Relaxed point defects in Ti2WPd (P4/mmm)

Each is one defect in a periodic cell, named by the atoms that it adds and removes. Nearby atoms may have rearranged, and its site needn't be the most stable one. Unless it was free, the lattice is the bulk crystal's, which may come from another functional.

One interstitial C atom (CPd16Ti32W16), relaxed in r2SCAN with the lattice free:
65
Lattice="-6.3804 -6.3519 -6.2595 -6.3804 -6.3519 6.2595 -6.3804 6.3519 6.2595" pbc="T T T"
Ti -6.378 -6.31 -4.745
Pd -7.931 -7.892 -3.117
Pd -8.063 -4.766 -3.113
Ti -9.647 -6.443 -1.55
Ti -9.647 -3.089 -1.55
Ti -3.109 -3.089 -1.55
Ti -6.378 -6.32 -1.459
Ti -6.378 -3.212 -1.459
W -11.184 -7.984 -0.007
W -7.987 -7.941 -0.007
W -11.226 -4.766 -0.007
W -8.363 -4.766 -0.007
C -6.378 -4.766 -0.007
W -7.987 -1.592 -0.007
W -4.769 -1.592 -0.007
W -11.184 -1.549 -0.007
W -1.572 -1.549 -0.007
Ti -6.378 -6.32 1.444
Ti -6.378 -3.212 1.444
Ti -12.758 -9.574 1.515
Ti -12.758 -6.394 1.504
Ti -9.647 -6.443 1.536
Ti -12.758 -3.138 1.504
Ti -9.647 -3.089 1.536
Ti -3.109 -3.089 1.536
Ti -9.558 0.006 1.494
Ti -6.378 -0.015 1.489
Ti -3.198 0.006 1.494
Pd -14.311 -7.992 3.143
Pd -11.206 -7.992 3.143
Pd -7.931 -7.892 3.102
Pd -14.319 -4.766 3.126
Pd -11.198 -4.766 3.126
Pd -8.063 -4.766 3.099
Pd -7.931 -1.64 3.102
Pd -4.825 -1.64 3.102
Pd -11.206 -1.54 3.143
Pd -11.073 1.586 3.146
Pd -7.939 1.586 3.119
Pd -4.817 1.586 3.119
Ti -6.378 -6.31 4.73
Ti -6.378 -3.222 4.73
Ti -9.489 -0.091 4.709
Ti -6.378 -0.043 4.741
Ti -6.378 3.214 4.741
Ti -12.758 -6.366 4.756
Ti -15.938 -6.346 4.751
Ti -9.578 -6.346 4.751
Ti -15.938 -3.186 4.751
Ti -12.758 -3.166 4.756
Ti -9.578 -3.186 4.751
W -17.537 -4.766 6.252
W -14.345 -4.766 6.252
W -11.172 -4.766 6.252
W -7.98 -4.766 6.252
W -11.149 -1.589 6.252
W -7.952 -1.632 6.252
W -10.773 1.586 6.252
W -7.91 1.586 6.252
Ti -12.758 -3.166 7.749
Ti -15.938 -3.186 7.754
Ti -9.578 -3.186 7.754
Ti -9.489 -0.091 7.795
Pd -11.206 -1.54 9.362
Pd -11.073 1.586 9.358
